Relaxed crystal structures

Cr3BC (Pnma), relaxed in r2SCAN:
{"group": "Pnma", "cell": {"a": 5.444, "b": 7.168, "c": 4.818}, "sites": [["B", "4c", 0.8833, 0.25, 0.4498], ["C", "4a", 0, 0, 0], ["Cr", "4c", 0.04, 0.25, 0.8472], ["Cr", "8d", 0.176, 0.0653, 0.3387]]}

Cr3BC (Pnma), no spin, relaxed in r2SCAN:
{"group": "Pnma", "cell": {"a": 5.404, "b": 7.015, "c": 4.792}, "sites": [["B", "4c", 0.8808, 0.25, 0.4507], ["C", "4a", 0, 0, 0], ["Cr", "4c", 0.0377, 0.25, 0.8391], ["Cr", "8d", 0.1774, 0.065, 0.3417]]}

YReN3 (Pnma), relaxed in r2SCAN:
{"group": "Pnma", "cell": {"a": 5.55, "b": 7.694, "c": 5.373}, "sites": [["Y", "4c", 0.0575, 0.25, 0.4912], ["Re", "4a", 0, 0, 0], ["N", "4c", 0.4831, 0.25, 0.5789], ["N", "8d", 0.2029, 0.5412, 0.7005]]}

PaTiN3 (Pnma), relaxed in r2SCAN:
{"group": "Pnma", "cell": {"a": 5.626, "b": 7.717, "c": 5.432}, "sites": [["Pa", "4c", 0.0595, 0.25, 0.4886], ["Ti", "4a", 0, 0, 0], ["N", "4c", 0.4571, 0.25, 0.6119], ["N", "8d", 0.1892, 0.5582, 0.691]]}

PaVN3 (Pnma), relaxed in r2SCAN:
{"group": "Pnma", "cell": {"a": 5.553, "b": 7.546, "c": 5.335}, "sites": [["Pa", "4c", 0.0692, 0.25, 0.4885], ["V", "4a", 0, 0, 0], ["N", "4c", 0.4721, 0.25, 0.598], ["N", "8d", 0.193, 0.5512, 0.6922]]}

ThWN3 (Pnma), relaxed in r2SCAN:
{"group": "Pnma", "cell": {"a": 5.629, "b": 7.96, "c": 5.584}, "sites": [["Th", "4c", 0.0394, 0.25, 0.4981], ["W", "4a", 0, 0, 0], ["N", "4c", 0.4863, 0.25, 0.5672], ["N", "8d", 0.2029, 0.5346, 0.7021]]}

LuReN3 (Pnma), relaxed in r2SCAN:
{"group": "Pnma", "cell": {"a": 5.558, "b": 7.61, "c": 5.272}, "sites": [["Lu", "4c", 0.0686, 0.25, 0.4854], ["Re", "4a", 0, 0, 0], ["N", "4c", 0.4761, 0.25, 0.5953], ["N", "8d", 0.1986, 0.5497, 0.6937]]}

V3CP (Pnma), relaxed in r2SCAN:
{"group": "Pnma", "cell": {"a": 5.744, "b": 7.53, "c": 5.238}, "sites": [["P", "4c", 0.1079, 0.25, 0.456], ["C", "4a", 0, 0, 0], ["V", "4c", 0.4873, 0.25, 0.6265], ["V", "8d", 0.184, 0.5552, 0.6702]]}

LuTcN3 (Pnma), relaxed in r2SCAN:
{"group": "Pnma", "cell": {"a": 5.576, "b": 7.565, "c": 5.242}, "sites": [["Lu", "4c", 0.0742, 0.25, 0.483], ["Tc", "4a", 0, 0, 0], ["N", "4c", 0.4757, 0.25, 0.599], ["N", "8d", 0.1969, 0.552, 0.691]]}

PaReN3 (Pnma), relaxed in r2SCAN:
{"group": "Pnma", "cell": {"a": 5.823, "b": 7.651, "c": 5.317}, "sites": [["Pa", "4c", 0.0791, 0.25, 0.4812], ["Re", "4a", 0, 0, 0], ["N", "4c", 0.4545, 0.25, 0.6207], ["N", "8d", 0.1958, 0.5568, 0.683]]}

HfTaN3 (Pnma), relaxed in r2SCAN:
{"group": "Pnma", "cell": {"a": 5.608, "b": 7.745, "c": 5.248}, "sites": [["Hf", "4c", 0.0672, 0.25, 0.4843], ["Ta", "4a", 0, 0, 0], ["N", "4c", 0.4413, 0.25, 0.6399], ["N", "8d", 0.1862, 0.572, 0.6808]]}

HfTaN3 (Ibca), relaxed in r2SCAN:
{"group": "Ibca", "cell": {"a": 9.88, "b": 9.876, "c": 9.932}, "sites": [["Hf", "8b", 0.25, 0.25, 0.25], ["Hf", "8c", 0.4669, 0, 0.25], ["Ta", "8d", 0.25, 0.4638, 0], ["Ta", "8e", 0, 0.25, 0.4666], ["N", "16f", 0.395, 0.1566, 0.3836], ["N", "16f", 0.3767, 0.3948, 0.1471], ["N", "16f", 0.1511, 0.3804, 0.3996]]}

HfWN3 (Pnma), relaxed in PBEsol:
{"group": "Pnma", "cell": {"a": 5.647, "b": 7.498, "c": 5.098}, "sites": [["Hf", "4c", 0.083, 0.25, 0.473], ["W", "4a", 0, 0, 0], ["N", "4c", 0.4478, 0.25, 0.6409], ["N", "8d", 0.1928, 0.5685, 0.6808]]}

LuWN3 (Pnma), relaxed in r2SCAN:
{"group": "Pnma", "cell": {"a": 5.595, "b": 7.679, "c": 5.335}, "sites": [["Lu", "4c", 0.0665, 0.25, 0.4857], ["W", "4a", 0, 0, 0], ["N", "4c", 0.4711, 0.25, 0.603], ["N", "8d", 0.1979, 0.5541, 0.6957]]}

ZrTaN3 (Pnma), relaxed in r2SCAN:
{"group": "Pnma", "cell": {"a": 5.631, "b": 7.754, "c": 5.283}, "sites": [["Zr", "4c", 0.0666, 0.25, 0.4857], ["Ta", "4a", 0, 0, 0], ["N", "4c", 0.4441, 0.25, 0.6366], ["N", "8d", 0.1877, 0.5701, 0.6828]]}

ZrTaN3 (Ibca), relaxed in r2SCAN:
{"group": "Ibca", "cell": {"a": 9.934, "b": 9.916, "c": 9.979}, "sites": [["Zr", "8b", 0.25, 0.25, 0.25], ["Zr", "8c", 0.4676, 0, 0.25], ["Ta", "8d", 0.25, 0.4641, 0], ["Ta", "8e", 0, 0.25, 0.4674], ["N", "16f", 0.3948, 0.1566, 0.3841], ["N", "16f", 0.3762, 0.3946, 0.1454], ["N", "16f", 0.1499, 0.3806, 0.4012]]}

ZrTaN3 (R3c), relaxed in r2SCAN:
{"group": "R3c", "cell": {"a": 5.409, "c": 14.346}, "sites": [["Zr", "6a", 0, 0, 0.288], ["Ta", "6a", 0, 0, 0.0075], ["N", "18b", 0.0473, 0.3507, 0.0687]]}

ZrTaN3 (Pnma), relaxed in r2SCAN:
{"group": "Pbnm", "cell": {"a": 8.224, "b": 8.321, "c": 3.104}, "sites": [["Ta", "4c", 0.3164, 0.9867, 0.25], ["Zr", "4c", 0.499, 0.3092, 0.25], ["N", "4c", 0.5587, 0.8891, 0.25], ["N", "4c", 0.8634, 0.0399, 0.25], ["N", "4c", 0.1982, 0.2401, 0.25]]}
